Relaxed surfaces of YMoN2 (Pnma)

Miller indices refer to the conventional cell with roughly a = 5.7 Å, b = 3.2 Å, c = 10.6 Å. A slab's termination, or an adsorbate's site, needn't be the most stable one. Unless it was free, the lattice is the bulk crystal's, which may come from another functional.

A (112) slab (20 Mo, 40 N and 20 Y atoms), relaxed in r2SCAN:
80
Lattice="6.5358 0 0 3.1132 11.9271 0 0 0 27.4953" pbc="T T F"
N 2.688 3.96 7.773
N 4.312 6.879 8.057
N 1.068 0.404 8.495
Y 3.081 1.776 8.475
N 6.944 9.178 8.607
Mo 5.47 10.605 8.737
Y 8.82 10.982 8.742
Y 2.215 7.485 8.784
Y 4.746 4.855 8.936
N 3.83 9.374 8.871
Mo 6.5 2.055 9.041
Mo 1.484 4.403 9.006
N 6.874 6.047 8.958
Mo 5.376 7.924 9.116
N 6.691 11.727 9.784
N 4.708 2.499 9.957
N 1.6 2.645 10.146
N 2.737 5.43 10.252
Y 1.558 0.407 11.041
Mo 3.978 9.211 10.957
N 9.136 10.987 11.017
N 5.55 7.82 11.237
N 2.234 7.978 11.196
Y 7.177 9.715 11.22
Mo 4.896 0.857 11.298
Mo 6.282 3.073 11.336
N 5.193 4.836 11.45
Y 7.156 6.158 11.377
Y 3.157 3.551 11.602
Mo 3.813 6.63 11.614
N 5.104 10.363 12.316
N 3.16 1.251 12.468
N 6.494 1.346 12.588
N 1.135 4.185 12.73
Mo 2.408 7.877 13.41
Y 3.112 10.965 13.444
N 7.591 9.692 13.508
Mo 4.751 1.746 13.749
N 4.011 6.528 13.725
Y 5.59 8.41 13.659
Mo 6.455 11.481 13.746
Y 5.616 4.817 13.836
N 7.195 6.699 13.77
N 3.615 3.535 13.987
Y 1.558 2.262 14.052
Mo 2.262 5.35 14.085
N 3.535 9.042 14.765
N 4.712 11.881 14.907
N 4.933 0.048 15.027
N 6.102 2.864 15.179
Mo 7.393 6.597 15.881
Y 8.048 9.676 15.893
N 6.013 8.391 16.046
Y 4.05 7.069 16.118
Mo 3.197 0.442 16.198
Mo 4.924 10.154 16.16
Y 4.029 3.511 16.275
N 2.435 5.249 16.299
N 5.656 5.406 16.258
Y 6.535 0.893 16.455
N 2.07 2.24 16.478
Mo 7.227 4.016 16.538
N 8.469 7.797 17.243
N 3.07 10.582 17.349
N 6.498 10.728 17.538
N 4.515 1.5 17.711
Mo 5.83 5.303 18.379
N 4.332 7.18 18.537
Mo 3.186 8.824 18.489
Mo 4.705 11.172 18.454
N 7.375 3.853 18.624
Y 6.46 8.372 18.559
Y 2.454 5.742 18.711
Y 2.385 2.245 18.754
Mo 5.736 2.622 18.758
N 4.262 4.048 18.888
N 0.489 0.895 19.001
Y 8.125 11.451 19.02
N 6.894 6.348 19.438
N 8.518 9.267 19.723

A (102) slab (12 Mo, 24 N and 12 Y atoms), relaxed in r2SCAN with the first 20 atoms held:
48
Lattice="3.1896 0 0 0 15.5378 0 0 0 27.2228" pbc="T T F"
N 2.392 6.633 11.523
Mo 2.392 13.052 11.49
N 0.797 14.476 11.592
N 2.392 10.966 11.828
Mo 2.392 8.692 12.005
Mo 0.797 6.846 12.934
N 0.797 4.572 13.111
N 2.392 1.061 13.347
Mo 0.797 2.485 13.449
N 0.797 8.905 13.416
Y 0.797 11.239 13.57
N 2.392 13.054 13.771
Y 0.797 14.813 13.907
Y 2.392 4.914 14.905
N 0.797 6.672 15.041
Y 2.392 8.487 15.241
Mo 2.392 1.704 15.362
N 2.392 10.822 15.395
N 0.797 3.127 15.464
N 2.392 15.155 15.7
N 2.392 2.418 7.913
Mo 2.392 4.294 8.267
Mo 0.797 2.219 9.057
N 0.797 0.271 9.238
N 0.797 4.812 9.337
N 2.392 12.484 9.396
Mo 0.797 13.879 9.65
Y 0.797 7.212 9.777
N 2.392 8.868 9.866
Y 0.797 10.686 10.028
Y 2.392 0.666 11.124
N 0.797 2.475 11.089
Y 2.392 4.28 11.331
Mo 2.392 12.894 15.891
Mo 0.797 10.994 16.781
N 0.797 8.796 16.993
N 2.392 5.234 17.194
Mo 0.797 6.681 17.19
N 0.797 13.086 17.387
Y 0.797 15.49 17.369
N 2.392 1.653 17.547
Y 0.797 3.332 17.9
Y 2.392 8.981 18.74
N 0.797 10.772 18.977
Y 2.392 12.349 19.036
Mo 2.392 5.866 19.144
N 0.797 7.159 19.374
N 2.392 4.182 19.625

A (012) slab (16 Mo, 32 N and 16 Y atoms), relaxed in r2SCAN:
64
Lattice="5.7046 0 0 0 12.3267 0 0 0 26.2219" pbc="T T F"
N 1.403 11.461 7.79
N 4.303 8.158 7.94
Y 3.196 6.147 8.291
Y 2.352 9.494 8.44
Mo 3.298 3.041 8.513
Mo 2.405 0.369 8.688
N 4.735 4.313 8.944
N 1.905 4.27 8.953
N 1.362 7.277 8.972
N 4.261 1.333 9.066
Y 5.31 11.52 9.406
Mo 5.235 8.179 9.489
Y 0.404 2.575 9.76
Mo 0.357 5.686 9.889
N 3.772 9.638 10.275
N 0.887 9.662 10.269
N 1.361 0.352 10.369
N 4.194 6.594 10.384
Mo 3.239 1.296 11
Y 3.292 4.452 11.053
Y 2.364 7.916 11.208
Mo 2.517 11.103 11.231
N 1.453 5.682 11.713
N 4.347 11.973 11.73
N 1.916 2.695 11.788
N 4.798 2.679 11.753
Y 5.266 9.776 12.246
Mo 5.335 6.568 12.254
Y 0.463 0.918 12.51
Mo 0.381 4.079 12.624
N 1.39 11.022 13.022
N 0.933 8.02 13.116
N 3.785 7.994 13.106
N 4.242 4.992 13.2
Mo 3.233 11.935 13.598
Y 3.315 2.77 13.712
Y 2.413 6.238 13.976
Mo 2.483 9.446 13.968
N 4.768 0.993 14.434
N 1.946 1.008 14.469
N 1.495 4.041 14.492
N 4.306 10.332 14.509
Mo 5.369 4.911 14.991
Y 5.216 8.098 15.014
Mo 0.387 2.392 15.222
Y 0.44 11.562 15.169
N 1.342 9.42 15.838
N 4.213 3.335 15.853
N 0.919 6.376 15.947
N 3.74 6.352 15.952
Mo 3.209 10.328 16.333
Y 3.256 1.112 16.461
Mo 2.383 7.835 16.733
Y 2.457 4.494 16.816
N 1.409 2.355 17.156
N 4.214 8.737 17.25
N 1.883 11.701 17.278
N 4.757 11.744 17.268
Mo 5.257 3.318 17.534
Mo 0.445 0.646 17.709
Y 5.205 6.52 17.782
Y 0.343 9.867 17.93
N 1.45 7.856 18.282
N 4.256 4.553 18.432

A (104) slab (20 Mo, 40 N and 20 Y atoms), relaxed in r2SCAN with the first 30 atoms held:
80
Lattice="3.1896 0 0 0 25.1384 0 0 0 27.9725" pbc="T T F"
Mo 2.392 13.304 11.689
N 2.392 11.197 11.864
N 0.797 23.858 11.907
N 2.392 17.998 12.025
Mo 2.392 22.472 12.249
Y 2.392 8.928 12.437
Y 0.797 16.21 12.393
Mo 0.797 2.666 12.582
N 0.797 7.14 12.806
N 2.392 1.28 12.923
N 0.797 13.942 12.966
Mo 0.797 11.834 13.142
Y 2.392 5.425 13.218
N 2.392 20.591 13.213
N 0.797 9.725 14.011
Y 0.797 24.892 14.006
Mo 2.392 18.482 14.082
N 0.797 3.898 14.301
N 2.392 16.375 14.258
N 2.392 23.177 14.419
Mo 2.392 2.512 14.643
Y 2.392 14.107 14.831
Y 0.797 21.388 14.787
Mo 0.797 7.844 14.975
N 0.797 12.318 15.199
N 2.392 6.458 15.317
N 0.797 19.12 15.36
Mo 0.797 17.012 15.535
N 2.392 0.631 15.607
Y 2.392 10.603 15.612
Y 2.392 23.591 7.8
Mo 0.797 17.334 7.943
N 0.797 21.913 8.049
N 2.392 16.025 8.069
N 2.392 9.853 8.509
Y 2.392 20.315 8.471
Y 0.797 14.549 9.22
N 0.797 24.435 9.167
Mo 2.392 8.349 9.431
N 0.797 18.716 9.415
N 2.392 6.188 9.652
N 2.392 12.857 9.668
Y 0.797 11.097 9.83
Mo 2.392 17.27 9.887
Y 2.392 3.784 10.154
Mo 0.797 22.591 10.228
N 0.797 2.119 10.472
N 2.392 21.219 10.541
N 0.797 8.773 10.64
Y 2.392 0.354 10.677
Mo 0.797 6.574 10.802
N 2.392 15.402 10.802
N 0.797 4.577 11.594
Y 0.797 19.705 11.608
Y 0.797 4.929 16.353
N 0.797 14.899 16.427
Mo 2.392 23.744 16.39
N 2.392 21.535 16.58
N 0.797 9.072 16.702
N 2.392 3.203 16.835
Mo 2.392 7.697 17.018
Y 0.797 1.384 17.274
Mo 0.797 13.021 17.338
Y 2.392 19.206 17.388
N 0.797 24.089 17.5
N 0.797 17.447 17.555
N 2.392 11.566 17.815
Mo 0.797 21.945 17.787
N 2.392 5.834 17.993
Y 2.392 15.747 18.003
N 0.797 20.447 18.713
Mo 2.392 3.81 18.818
Y 0.797 9.95 18.782
N 2.392 1.657 19.16
N 2.392 8.334 19.192
N 0.797 14.263 19.154
Mo 2.392 12.952 19.283
Y 0.797 6.604 19.471
N 0.797 4.381 20.11
Mo 0.797 2.443 20.186

A (111) slab (16 Mo, 32 N and 16 Y atoms), relaxed in r2SCAN:
64
Lattice="6.5358 0 0 1.5566 10.9088 0 0 0 25.9296" pbc="T T F"
Y 1.554 9.739 7.712
N 6.01 8.373 7.893
Mo 4.986 9.997 8.078
Mo 7.326 6.738 8.537
Y 4.122 7.1 8.497
N 6.205 3.04 8.675
N 2.305 5.398 8.761
N 4.817 0.106 8.907
N 3.194 10.777 8.861
N 5.722 5.609 8.952
Y 4.112 3.746 9.337
N 1.988 8.166 9.263
Mo 0.758 4.221 9.528
N 2.189 2.54 9.849
Mo 3.171 0.753 10.08
Y 6.618 1.305 10.062
Y 6.526 8.931 10.447
Mo 3.346 9.464 10.511
N 4.437 7.646 10.696
Mo 5.837 5.924 11.027
N 4.602 2.144 11.135
Y 2.487 6.479 11.202
N 1.619 10.122 11.547
N 0.89 4.647 11.613
N 4.099 4.819 11.559
N 4.935 10.256 11.668
Y 2.529 3.031 12.09
N 6.941 7.363 12.096
Mo 5.674 3.571 12.228
N 0.521 1.793 12.497
Mo 1.636 0.008 12.689
Y 5.013 0.574 12.842
Y 4.945 8.203 13.087
Mo 1.786 8.769 13.241
N 2.902 6.984 13.433
Mo 4.284 5.206 13.701
N 3.018 1.415 13.834
Y 0.894 5.747 13.84
N 2.533 4.13 14.317
N 6.58 9.43 14.261
N 5.859 3.958 14.37
N 3.36 9.564 14.383
Y 0.936 2.298 14.727
N 5.356 6.633 14.795
Mo 4.121 2.854 14.902
N 5.522 1.131 15.233
Mo 1.633 10.222 15.419
Y 4.989 10.755 15.482
Mo 6.788 8.024 15.85
Y 3.34 7.472 15.868
N 1.233 6.237 16.08
Mo 2.664 4.556 16.401
Y 5.846 5.031 16.593
N 1.435 0.612 16.667
N 4.236 3.168 16.978
N 5.142 8.671 17.022
N 1.785 8.909 17.069
N 1.118 3.38 17.168
N 3.754 5.738 17.255
Y 5.837 1.678 17.433
Mo 2.632 2.039 17.393
Mo 6.529 9.689 17.851
N 3.948 0.405 18.037
Y 3.425 9.947 18.217

A (101) slab (24 Mo, 48 N and 24 Y atoms), relaxed in r2SCAN:
96
Lattice="6.3793 0 0 0 11.9915 0 0 0 31.0457" pbc="T T F"
Y 4.131 5.169 7.817
Y 2.389 1.838 8.523
N 5.516 6.651 8.536
N 2.534 6.585 8.55
Y 0.804 8.18 9.132
N 5.596 10.135 9.141
N 2.388 10.166 9.117
N 2.447 3.849 9.195
N 5.508 3.881 9.232
Y 3.996 8.273 9.214
N 0.806 1.313 9.929
Mo 0.784 11.307 9.885
Mo 4.002 11.309 9.893
N 3.96 1.301 9.953
Mo 2.391 5.656 10.282
Mo 5.592 5.696 10.349
Mo 0.726 3.597 10.544
Mo 4.031 3.612 10.62
N 2.379 7.901 10.922
N 5.599 7.907 10.934
Mo 2.384 9.945 11.36
Mo 5.593 9.948 11.368
N 0.812 5.384 11.696
N 3.979 5.401 11.734
Y 2.388 1.161 11.947
Y 5.581 1.178 11.9
N 0.798 11.318 11.907
N 3.987 11.304 11.909
N 0.795 2.756 12.532
N 3.984 2.742 12.57
Y 0.8 7.555 12.667
Y 3.987 7.559 12.668
Y 2.391 4.417 13.312
Y 5.584 4.416 13.324
N 2.39 9.221 13.468
N 5.584 9.219 13.472
N 2.391 0.716 14.204
N 5.583 0.72 14.189
N 2.392 6.584 14.25
N 5.583 6.583 14.249
Y 0.796 10.843 14.181
Y 3.988 10.841 14.178
Mo 0.792 2.036 14.738
Mo 3.991 2.035 14.738
N 0.798 4.117 15.062
N 3.987 4.12 15.065
Mo 2.391 8.373 15.387
Mo 5.583 8.371 15.388
Mo 0.799 6.333 15.658
Mo 3.986 6.334 15.658
N 2.392 10.588 15.984
N 5.582 10.585 15.981
Mo 2.398 0.678 16.307
Mo 5.577 0.678 16.308
N 0.799 1.997 16.842
N 0.798 8.121 16.796
N 3.986 8.122 16.796
N 3.986 1.994 16.856
Y 2.393 3.862 16.865
Y 5.581 3.864 16.868
N 0.799 5.485 17.577
N 3.985 5.486 17.574
Y 0.799 10.288 17.734
Y 3.985 10.289 17.722
Y 5.582 7.147 18.378
Y 2.389 7.151 18.379
N 2.395 11.949 18.513
N 5.585 11.963 18.476
Y 3.988 1.536 19.146
Y 0.802 1.553 19.099
N 2.391 3.387 19.139
N 5.582 3.401 19.136
N 2.378 9.322 19.35
N 5.59 9.304 19.312
Mo 0.806 4.76 19.686
Mo 3.976 4.758 19.678
N 0.811 6.804 20.124
N 3.97 6.798 20.112
Mo 5.538 11.094 20.426
Mo 2.463 11.109 20.502
Mo 3.977 9.01 20.697
Mo 0.798 9.049 20.764
N 2.383 1.401 21.116
N 5.608 1.412 21.092
Mo 2.406 3.398 21.16
Mo 5.567 3.396 21.152
Y 5.573 6.433 21.832
N 4.06 10.824 21.814
N 0.801 4.539 21.929
N 3.973 4.57 21.904
Y 2.386 6.525 21.914
N 0.743 10.856 21.851
Y 0.8 0.876 22.523
N 0.656 8.12 22.495
N 4.052 8.055 22.509
Y 5.438 9.536 23.228
